Relaxed structures from a DFT study of C on O's site in a stack of amorphous Al2O3 between Mo(110) electrodes

They can include metastable forms and reference structures, such as a clean host or a free molecule. Learned potentials proposed many of the starting structures, and made any amorphous part.

A periodic cell (Al66CMo80O98, net moment 1 μB), relaxed in r2SCAN:
245
Lattice="10.3305 0 0 -0.961 10.8722 0 0.2817 -0.5914 27.2371" pbc="T T T"
Mo 1.266 0.718 0.025
Mo 8.751 4.183 0.026
Mo 0.835 6.139 0.042
Mo 8.554 6.847 0.046
Mo 3.201 8.189 0.001
Mo 5.474 10.557 0.047
Mo 8.95 1.415 0.058
Mo 3.648 2.803 0.071
Mo 6.116 4.955 0.097
Mo 7.027 8.631 2.12
Mo 4.378 9.321 2.149
Mo 1.767 9.956 2.147
Mo 7.776 0.488 2.19
Mo 5.102 1.169 2.186
Mo 2.485 1.808 2.156
Mo -0.136 2.494 2.195
Mo 7.524 3.163 2.203
Mo 4.886 3.877 2.172
Mo 2.261 4.521 2.178
Mo -0.35 5.162 2.183
Mo 7.301 5.929 2.202
Mo 4.631 6.587 2.198
Mo 2.001 7.217 2.175
Mo -0.63 7.911 2.194
Mo -0.861 10.637 2.198
Mo 3.918 0.124 4.397
Mo 1.292 0.765 4.426
Mo 8.964 1.462 4.43
Mo 6.323 2.161 4.409
Mo 3.674 2.828 4.42
Mo 1.048 3.477 4.388
Mo 8.731 4.186 4.42
Mo 6.08 4.869 4.42
Mo 3.444 5.536 4.408
Mo 0.805 6.216 4.4
Mo 8.476 6.915 4.374
Mo 5.827 7.607 4.408
Mo 3.195 8.28 4.412
Mo 0.573 8.932 4.416
Mo 8.237 9.629 4.427
Mo 5.603 10.311 4.399
Mo 5.143 1.11 6.631
Mo -0.148 2.489 6.65
Mo 2.247 4.55 6.638
Mo -0.377 5.175 6.571
Mo 7.261 5.877 6.612
Mo 4.647 6.61 6.618
Mo -0.628 7.918 6.63
Mo 7.018 8.638 6.629
Mo 4.377 9.29 6.646
Mo -0.883 10.647 6.633
Mo 7.771 0.464 6.67
Mo 2.484 1.818 6.67
Mo 7.555 3.187 6.654
Mo 4.895 3.843 6.686
Mo 1.989 7.233 6.652
Mo 1.752 9.942 6.668
Mo 8.512 6.852 8.635
Mo 3.354 5.457 8.744
Mo 5.773 7.563 8.749
Mo 3.885 0.088 8.815
Mo 9.139 1.449 8.807
Mo 3.716 2.763 8.813
Mo 0.505 8.976 8.788
Mo 1.342 0.711 8.907
Mo 6.263 2.093 8.921
Mo 0.952 3.617 8.873
Mo 8.772 4.228 8.853
Mo 5.965 4.933 8.887
Mo 0.676 6.272 8.94
Mo 3.188 8.139 8.851
Mo 5.637 10.389 8.931
Mo 8.226 9.599 8.959
O 7.168 3.695 9.979
O 2.69 4.031 10.221
O 9.775 3.046 10.274
O 1.274 7.663 10.425
O 4.352 7.77 10.74
O 3.937 -0.234 10.991
O 1.159 1.005 11.002
Al 7.734 0.556 11.123
Al 4.938 1.391 11.134
Al 8.241 7.727 11.055
Al 9.433 10.442 11.137
O 5.487 4.959 11.182
Al 4.41 9.525 11.216
Al 6.902 3.974 11.746
Al 5.264 6.585 11.658
O 3.428 1.97 11.888
O 7.951 2.22 11.922
Al 2.572 3.465 11.894
Al 2.51 0.342 11.989
O 6.887 7.205 12.055
Al 0.75 8.014 12.111
O 0.448 9.727 12.137
Al 9.55 3.228 12.19
O 8.495 4.734 12.154
O 9.037 -0.107 12.291
O 9.45 7.335 12.39
O 0.935 3.689 12.515
O 5.864 1.013 12.68
O 3.992 9.464 12.959
O 6.247 3.501 13.366
O 3.233 4.155 13.395
Al 8.915 5.898 13.401
O 4.819 6.914 13.36
O 1.8 7.647 13.539
O 2.946 0.243 13.74
Al 7.413 2.127 13.684
Al 6.537 7.364 13.818
Al 4.767 0.293 13.894
Al 3.546 8.055 13.858
O 9.043 2.9 13.994
Al 7.899 10.341 13.991
Al 1.529 4.359 14.185
O 0.109 5.632 14.218
O 6.982 8.925 14.213
Al 4.729 3.685 14.264
O 7.55 6.106 14.562
O 7.719 0.676 14.692
O 9.459 10.528 14.904
O 4.571 2.083 15.043
Al 1.866 -0.079 15.105
Al 1.109 6.829 15.06
O 1.024 3.132 15.269
O 2.343 5.612 15.334
O 4.386 10.411 15.348
O 5.107 5.043 15.363
O 3.786 7.864 15.593
Al 9.478 3.19 15.755
O 1.695 9.413 15.892
Al 3.869 6.125 16.019
Al 6.923 -0.149 16.133
O 7.666 3.629 16.147
Al 6.753 5.221 16.17
O 2.074 1.191 16.295
Al 9.816 -0.116 16.607
Al 3.765 1.604 16.558
Al 3.509 9.455 16.64
O 0.445 7.184 16.668
O 7.433 9.764 16.668
O 9.551 1.596 16.811
Al 1.47 2.822 17.077
C 0.035 4.148 17.241
O 6.647 6.74 17.215
O 6.755 1.16 17.316
Al 0.877 8.735 17.398
O 4.245 0.268 17.554
O 3.266 2.94 17.64
O 5.183 9.48 17.557
O -0.271 10.06 17.602
Al 6.922 2.881 17.692
O 5.949 4.331 17.739
O 4.013 6.226 17.711
Al 6.683 8.453 17.673
Al 0.407 5.823 17.936
O 2.621 8.691 18.101
Al 5.705 0.287 18.64
Al 9.579 1.985 18.566
Al 5.403 5.671 18.756
O 8.257 3.152 18.947
O 1.765 6.267 19.015
Al 3.276 7.218 18.986
O 0.902 2.298 19.067
O 9.378 0.325 19.204
O 5.611 2.161 19.247
Al 4.069 3.047 19.221
O 0.405 8.526 19.223
O 9.625 6.074 19.344
O 7.378 8.563 19.312
Al -0.533 10.039 19.458
Al 8.455 4.809 19.642
O 4.969 7.243 19.714
Al 2.18 9.65 19.669
O 4.044 4.69 19.834
O 6.795 5.443 20.033
O 3.746 10.301 19.952
O 1.913 -0.028 20.104
O 6.922 0.261 20.057
Al 0.794 7.069 20.306
Al 7.418 10.149 20.365
Al 1.638 1.662 20.512
O 3.306 2.203 20.645
Al 6.493 7.597 20.62
O 2.363 8.185 20.635
Al 6.572 1.871 20.87
O 9.046 9.864 21.163
O 9.077 4.56 21.352
Al 3.269 5.077 21.387
Al 4.764 10.078 21.374
O 6.308 9.161 21.468
O 8.135 1.943 21.587
O 5.729 3.329 21.596
O 1.94 6.148 21.713
O -0.315 7.498 21.676
Al 6.229 5.018 21.902
O 0.62 2.074 21.977
O 7.327 6.644 22.044
O 5.43 0.871 22.147
Al 9.361 2.966 22.099
O 4.661 5.89 22.132
Al 9.044 6.149 22.142
Al 4.258 2.466 22.206
Al 2.656 7.739 22.37
O 3.922 8.988 22.524
O 3.003 3.776 22.562
Al -0.459 9.1 22.577
O 1.396 -0.27 23.438
O 1.259 8.32 23.546
Al 0.706 1.338 23.655
O 8.417 8.883 23.659
O 9.301 3.481 23.798
O 6.186 4.736 23.772
Al 4.805 5.989 23.943
O 8.984 6.143 23.897
Al 5.511 0.727 24.037
O 4.411 2.2 23.994
O 5.772 10.247 24.002
O 9.332 0.943 24.099
O 3.352 7.141 24.088
Al 7.616 7.303 24.089
O 5.866 7.421 24.055
Al 2.418 3.938 24.242
Al 4.641 8.789 24.199
Al 7.504 10.281 24.245
O 1.204 5.287 24.48
O 6.736 1.966 24.733
O 1.518 2.495 24.725
Al 1.535 9.83 24.695
O 3.329 10.281 24.717
Al 5.495 3.43 24.843
O 3.928 4.67 24.921
Al 9.775 4.866 24.893
Al 1.698 7.017 24.871
Al 8.484 2.354 24.956
O 7.768 7.42 25.929
O 4.931 8.48 26.039
O 7.52 10.151 26.011
Mo 1.298 2.8 27.044
Mo 4.165 -0.363 27.075
Mo 3.773 4.988 27.117
Mo 6.575 1.704 27.159
Mo 6.111 7.04 27.188
Mo 0.875 8.377 27.156
Mo 8.609 8.931 27.215

A periodic cell (Al66CMo80O98), relaxed in r2SCAN:
245
Lattice="10.3305 0 0 -0.961 10.8722 0 0.2817 -0.5914 27.2371" pbc="T T T"
Mo 1.261 0.733 0.039
Mo 8.754 4.197 0.041
Mo 3.2 8.204 0.011
Mo 8.323 9.537 -0.002
Mo 8.952 1.423 0.062
Mo 3.647 2.818 0.08
Mo 6.104 4.963 0.099
Mo 0.834 6.156 0.06
Mo 8.551 6.856 0.062
Mo 5.465 10.562 0.061
Mo 7.021 8.638 2.134
Mo 7.769 0.494 2.197
Mo 5.094 1.177 2.194
Mo 2.476 1.818 2.167
Mo -0.143 2.5 2.204
Mo 7.516 3.169 2.209
Mo 4.879 3.886 2.178
Mo 2.254 4.528 2.187
Mo -0.356 5.168 2.196
Mo 7.296 5.936 2.212
Mo 4.623 6.591 2.205
Mo 1.994 7.225 2.183
Mo -0.636 7.919 2.205
Mo 4.371 9.324 2.161
Mo 1.762 9.965 2.155
Mo -0.865 10.64 2.206
Mo 3.91 0.13 4.403
Mo 1.286 0.769 4.435
Mo 8.956 1.468 4.435
Mo 6.313 2.167 4.415
Mo 3.666 2.835 4.427
Mo 1.042 3.482 4.398
Mo 8.722 4.192 4.426
Mo 6.071 4.875 4.429
Mo 3.435 5.542 4.417
Mo 0.801 6.219 4.407
Mo 8.47 6.919 4.38
Mo 5.819 7.612 4.418
Mo 3.187 8.286 4.422
Mo 0.567 8.937 4.425
Mo 8.228 9.636 4.432
Mo 5.593 10.317 4.406
Mo 5.129 1.119 6.641
Mo -0.385 5.175 6.574
Mo 7.25 5.876 6.618
Mo 4.634 6.614 6.63
Mo -0.638 7.924 6.626
Mo 7.007 8.637 6.631
Mo 4.365 9.295 6.648
Mo 9.436 10.651 6.637
Mo 7.76 0.468 6.67
Mo 2.472 1.819 6.68
Mo -0.155 2.493 6.652
Mo 7.544 3.188 6.66
Mo 4.881 3.851 6.693
Mo 2.244 4.55 6.651
Mo 1.984 7.234 6.661
Mo 1.746 9.944 6.679
Mo 8.505 6.847 8.631
Mo 3.865 0.089 8.829
Mo 9.124 1.454 8.802
Mo 3.707 2.762 8.839
Mo 3.347 5.442 8.772
Mo 5.766 7.571 8.751
Mo 0.492 8.982 8.784
Mo 1.327 0.709 8.915
Mo 6.244 2.098 8.92
Mo 0.96 3.617 8.889
Mo 8.774 4.229 8.85
Mo 5.953 4.941 8.885
Mo 0.674 6.26 8.909
Mo 3.178 8.138 8.877
Mo 5.606 10.376 8.911
Mo 8.218 9.605 8.951
O 7.164 3.711 9.973
O 9.785 3.055 10.29
O 2.67 3.985 10.291
O 1.3 7.679 10.368
O 4.315 7.799 10.808
Al 7.764 0.495 11.021
Al 8.242 7.738 11.021
O 2.974 10.598 11.038
O 1.117 0.989 11.058
Al 4.876 1.397 11.12
Al 9.398 10.416 11.139
O 5.501 4.98 11.211
Al 4.452 9.55 11.247
Al 5.291 6.613 11.646
Al 6.901 3.984 11.73
O 7.916 2.172 11.838
Al 2.473 0.274 11.99
O 3.386 1.906 12.005
Al 2.512 3.401 11.957
O 6.899 7.278 12.08
Al 0.777 7.969 12.056
O 0.401 9.672 12.14
Al 9.524 3.162 12.16
O 8.504 4.684 12.208
O 8.978 -0.167 12.31
O 9.467 7.304 12.339
O 0.883 3.644 12.632
O 5.824 1.027 12.673
O 4.118 9.488 13.043
O 6.255 3.497 13.354
Al 8.939 5.916 13.379
O 4.848 6.878 13.374
O 1.885 7.554 13.396
Al 7.269 1.992 13.524
O 3.174 4.124 13.464
O 2.916 0.031 13.735
Al 6.541 7.369 13.834
Al 3.56 8.017 13.781
Al 4.705 0.305 13.867
O 8.981 2.69 13.932
Al 7.819 10.32 14.008
Al 4.731 3.691 14.241
Al 1.484 4.463 14.229
O 0.107 5.718 14.266
O 6.887 8.925 14.372
O 7.574 6.114 14.547
O 7.561 0.624 14.662
O 10.323 -0.298 14.914
O 4.596 2.045 14.918
Al 0.822 10.493 15.029
Al 1.106 6.978 15.136
O 2.356 5.684 15.342
O 5.137 5.04 15.362
O 5.052 -0.304 15.53
O 0.852 3.35 15.496
Al 9.388 2.969 15.607
O 3.792 7.911 15.559
O 1.149 8.808 15.64
Al 3.902 6.144 16.009
Al 6.874 -0.164 16.122
O 2.261 0.996 16.092
Al 6.812 5.286 16.162
O 7.917 3.792 16.282
Al 4.068 1.265 16.454
Al 9.828 -0.095 16.667
Al 3.616 9.292 16.749
O 7.416 9.859 16.74
O 9.42 1.602 16.774
Al 1.817 2.599 16.841
O 0.438 6.729 16.856
O 6.705 6.811 17.138
O 6.485 1.238 17.171
Al 0.664 8.412 17.433
O 3.529 2.682 17.491
O 5.219 9.458 17.526
O -0.187 9.995 17.517
Al 6.902 2.908 17.728
O 5.986 4.383 17.687
O 4.034 6.289 17.714
Al 6.755 8.467 17.674
O 4.125 0.062 17.806
O 2.503 8.599 18.006
Al 0.604 5.42 18.149
C 0.734 3.437 18.166
Al 9.664 2.132 18.543
Al 5.76 0.322 18.692
Al 5.368 5.631 18.802
O 8.196 3.103 18.98
Al 3.264 7.248 19.035
O 9.579 0.413 19.12
O 1.834 6.218 19.148
O 5.637 2.17 19.249
Al 4.066 2.975 19.174
O 0.177 8.375 19.172
O 9.664 5.828 19.328
O 7.4 8.623 19.315
Al 2.362 9.883 19.437
Al -0.449 10.02 19.411
O 0.659 2.833 19.682
Al 8.397 4.726 19.726
O 4.972 7.255 19.743
O 4.034 4.629 19.779
O 1.964 0.087 19.892
O 7.101 0.385 19.888
O 6.757 5.377 20.019
O 3.946 10.24 19.99
Al 0.791 7.116 20.32
Al 7.524 10.264 20.352
O 2.282 8.367 20.539
Al 1.634 1.704 20.642
O 3.342 2.155 20.631
Al 6.498 7.701 20.635
Al 6.667 1.887 20.861
O 9.152 9.92 21.132
Al 3.267 5.102 21.346
O 8.939 4.532 21.448
O 6.394 9.291 21.456
Al 4.82 10.086 21.491
O 8.22 1.851 21.617
O 5.794 3.325 21.582
O 2.003 6.255 21.682
O -0.342 7.482 21.673
Al 6.251 5.03 21.896
O 7.301 6.687 21.974
O 5.505 0.886 22.126
O 0.662 2.028 22.122
Al 9.403 2.937 22.141
O 4.67 5.868 22.1
Al 4.306 2.492 22.182
Al 8.992 6.16 22.158
Al 2.63 7.83 22.321
O 2.995 3.785 22.504
O 3.962 8.966 22.514
Al -0.432 9.108 22.595
O 1.398 -0.268 23.492
O 1.255 8.346 23.499
O 8.416 8.907 23.647
Al 0.72 1.328 23.788
O 9.314 3.484 23.83
O 6.185 4.75 23.757
Al 4.799 6.003 23.915
O 8.937 6.156 23.905
O 4.422 2.211 23.955
O 5.872 7.433 24.03
O 5.766 10.248 23.985
Al 5.518 0.741 24.062
O 3.356 7.173 24.072
Al 7.618 7.343 24.147
O 9.332 0.954 24.166
Al 2.409 3.97 24.2
Al 4.625 8.781 24.229
Al 7.497 10.298 24.263
O 1.188 5.312 24.398
O 6.734 1.982 24.73
Al 1.538 9.824 24.738
O 3.336 10.273 24.693
O 1.553 2.535 24.775
Al 5.489 3.452 24.843
O 3.917 4.683 24.886
Al 9.777 4.891 24.902
Al 1.704 7.024 24.852
Al 8.474 2.38 24.992
O 7.762 7.442 25.954
O 4.946 8.473 26.044
O 7.5 10.145 26.023
Mo 4.159 -0.353 27.1
Mo 1.301 2.824 27.051
Mo 3.765 4.996 27.119
Mo 0.877 8.382 27.148
Mo 6.569 1.713 27.169
Mo 6.104 7.041 27.207

A periodic cell (Al66CMo80O98), relaxed in r2SCAN:
245
Lattice="10.3305 0 0 -0.961 10.8722 0 0.2817 -0.5914 27.2371" pbc="T T T"
Mo 1.257 0.728 0.025
Mo 8.74 4.187 0.02
Mo 3.192 8.195 0.005
Mo 5.467 10.556 0.046
Mo 8.939 1.415 0.059
Mo 3.64 2.808 0.073
Mo 6.103 4.96 0.098
Mo 0.822 6.146 0.053
Mo 8.547 6.854 0.053
Mo 7.025 8.64 2.125
Mo 1.765 9.965 2.148
Mo 7.775 0.495 2.193
Mo 5.101 1.176 2.186
Mo 2.483 1.817 2.16
Mo -0.136 2.504 2.195
Mo 7.52 3.17 2.205
Mo 4.883 3.886 2.174
Mo 2.26 4.53 2.182
Mo -0.354 5.17 2.187
Mo 7.298 5.937 2.205
Mo 4.627 6.596 2.201
Mo 1.996 7.227 2.179
Mo -0.635 7.921 2.196
Mo 4.376 9.328 2.153
Mo -0.862 10.645 2.197
Mo 3.922 0.136 4.399
Mo 1.296 0.777 4.427
Mo 8.967 1.474 4.431
Mo 6.325 2.174 4.412
Mo 3.678 2.841 4.422
Mo 1.051 3.489 4.392
Mo 8.733 4.198 4.421
Mo 6.083 4.881 4.424
Mo 3.447 5.547 4.412
Mo 0.808 6.227 4.401
Mo 8.48 6.926 4.377
Mo 5.831 7.618 4.413
Mo 3.198 8.291 4.415
Mo 0.576 8.945 4.419
Mo 8.24 9.642 4.428
Mo 5.603 10.322 4.402
Mo 5.149 1.127 6.637
Mo -0.138 2.507 6.647
Mo 2.258 4.565 6.643
Mo -0.369 5.189 6.574
Mo 7.269 5.888 6.617
Mo 4.656 6.624 6.623
Mo -0.621 7.934 6.628
Mo 7.027 8.652 6.63
Mo 4.385 9.308 6.647
Mo -0.876 10.664 6.634
Mo 7.779 0.483 6.669
Mo 2.493 1.834 6.674
Mo 7.563 3.202 6.659
Mo 4.903 3.857 6.694
Mo 2 7.249 6.654
Mo 1.762 9.957 6.669
Mo 8.524 6.866 8.637
Mo 5.787 7.578 8.748
Mo 3.9 0.111 8.82
Mo 9.155 1.479 8.805
Mo 3.726 2.783 8.826
Mo 3.364 5.465 8.754
Mo 0.519 8.998 8.786
Mo 1.363 0.735 8.9
Mo 6.276 2.116 8.932
Mo 0.965 3.635 8.884
Mo 8.789 4.244 8.861
Mo 5.976 4.945 8.893
Mo 0.691 6.287 8.924
Mo 3.196 8.155 8.854
Mo 5.649 10.398 8.919
Mo 8.245 9.623 8.957
O 7.19 3.722 9.992
O 9.803 3.078 10.303
O 2.681 4.041 10.255
O 1.304 7.698 10.407
O 4.358 7.782 10.757
O 3.977 -0.202 11.018
O 1.184 1.05 11.016
Al 8.248 7.774 11.035
Al 7.808 0.566 11.053
Al 9.462 10.478 11.12
Al 4.977 1.421 11.151
O 5.5 4.96 11.212
Al 4.442 9.541 11.184
Al 5.297 6.597 11.64
Al 6.923 3.989 11.756
O 3.464 1.992 11.925
O 7.968 2.221 11.921
Al 2.572 3.462 11.921
Al 2.536 0.373 11.98
O 6.922 7.211 12.065
Al 0.767 8.059 12.071
O 0.469 9.768 12.142
Al 9.56 3.216 12.21
O 8.524 4.728 12.193
O 9.065 -0.087 12.29
O 9.468 7.381 12.374
O 0.946 3.634 12.621
O 5.878 1.066 12.746
O 4.058 9.482 12.953
O 6.275 3.524 13.388
O 3.23 4.176 13.425
Al 8.934 5.947 13.379
O 4.848 6.916 13.354
O 1.838 7.715 13.492
Al 7.368 2.075 13.641
O 2.973 0.251 13.746
Al 6.558 7.37 13.817
Al 3.588 8.066 13.825
Al 4.787 0.245 13.868
O 9.043 2.842 14.03
Al 7.906 10.343 13.972
Al 1.55 4.467 14.196
O 0.149 5.711 14.169
O 6.988 8.933 14.231
Al 4.747 3.716 14.268
O 7.58 6.122 14.573
O 7.738 0.667 14.714
O 9.464 10.524 14.903
Al 1.131 6.938 14.999
Al 1.872 -0.088 15.082
O 4.58 2.165 15.11
O 2.371 5.732 15.292
O 5.119 5.086 15.356
O 4.383 10.453 15.367
O 0.99 3.445 15.514
O 3.828 7.919 15.573
Al 9.345 3.133 15.777
O 1.69 9.412 15.881
Al 3.898 6.184 16
Al 6.934 -0.159 16.136
O 2.049 1.245 16.226
O 7.646 3.651 16.203
Al 6.744 5.243 16.166
Al 9.818 -0.144 16.598
Al 3.758 1.62 16.558
O 0.424 7.217 16.599
Al 3.505 9.469 16.634
O 7.436 9.745 16.695
O 9.567 1.58 16.847
C 0.265 4.117 16.887
O 6.625 6.733 17.212
O 6.782 1.143 17.338
Al 1.452 2.663 17.294
Al 0.857 8.73 17.392
O 4.23 0.274 17.558
O 5.174 9.479 17.569
O -0.24 10.096 17.603
O 3.221 2.86 17.74
Al 6.864 2.872 17.718
O 5.882 4.308 17.742
O 3.993 6.237 17.697
Al 6.669 8.433 17.685
Al 0.471 5.79 17.759
O 2.596 8.7 18.094
Al 5.714 0.262 18.646
Al 9.471 1.868 18.624
Al 5.352 5.645 18.764
O 8.27 3.152 18.881
O 1.741 6.246 18.946
Al 3.247 7.214 18.977
O 0.824 2.249 19.061
O 9.602 5.875 19.073
O 9.337 0.226 19.204
O 0.322 8.445 19.172
O 5.626 2.14 19.256
Al 4.081 3.015 19.273
O 7.352 8.502 19.328
Al -0.554 9.969 19.461
Al 8.406 4.775 19.639
O 4.928 7.216 19.719
Al 2.196 9.661 19.655
O 4.011 4.669 19.834
O 6.757 5.414 20.029
O 3.749 10.297 19.958
O 1.888 -0.062 20.071
O 6.922 0.226 20.087
Al 0.786 7.025 20.259
Al 7.397 10.067 20.387
Al 1.614 1.622 20.521
Al 6.453 7.538 20.635
O 2.321 8.176 20.594
O 3.282 2.16 20.66
Al 6.543 1.837 20.904
O 9.042 9.817 21.165
O 9.108 4.575 21.313
Al 3.253 5.055 21.396
Al 4.758 10.056 21.393
O 8.145 2.006 21.486
O 6.283 9.105 21.477
O 5.684 3.306 21.594
O -0.361 7.433 21.599
O 1.921 6.132 21.651
Al 6.195 4.989 21.933
O 0.602 2.051 21.96
O 7.296 6.591 22.042
Al 9.366 2.982 22.092
O 4.637 5.874 22.135
O 5.425 0.856 22.155
Al 4.226 2.445 22.238
Al 9.013 6.121 22.169
Al 2.62 7.721 22.351
O 3.89 8.963 22.503
O 2.973 3.758 22.565
Al -0.455 9.045 22.582
O 1.38 -0.29 23.429
O 1.205 8.294 23.483
O 8.398 8.86 23.644
Al 0.686 1.312 23.654
O 9.269 3.487 23.779
O 6.156 4.714 23.775
O 8.958 6.14 23.913
O 4.39 2.179 24.008
Al 4.773 5.978 23.956
O 5.839 7.406 24.046
O 5.757 10.228 23.978
Al 5.496 0.71 24.067
O 9.299 0.939 24.054
O 3.311 7.13 24.064
Al 7.591 7.296 24.121
Al 4.609 8.777 24.195
Al 7.491 10.268 24.238
Al 2.385 3.932 24.255
O 1.174 5.284 24.44
O 6.726 1.958 24.714
O 1.488 2.482 24.704
Al 1.51 9.81 24.706
O 3.31 10.252 24.694
Al 5.476 3.414 24.868
O 3.901 4.659 24.916
Al 9.759 4.854 24.908
Al 1.662 7.009 24.871
Al 8.471 2.35 24.957
O 7.751 7.426 25.937
O 4.917 8.479 26.03
O 7.513 10.153 25.998
Mo 4.157 -0.364 27.088
Mo 1.284 2.806 27.058
Mo 3.756 4.992 27.121
Mo 0.869 8.384 27.14
Mo 6.565 1.704 27.164
Mo 6.095 7.044 27.196
Mo 8.598 8.94 27.218
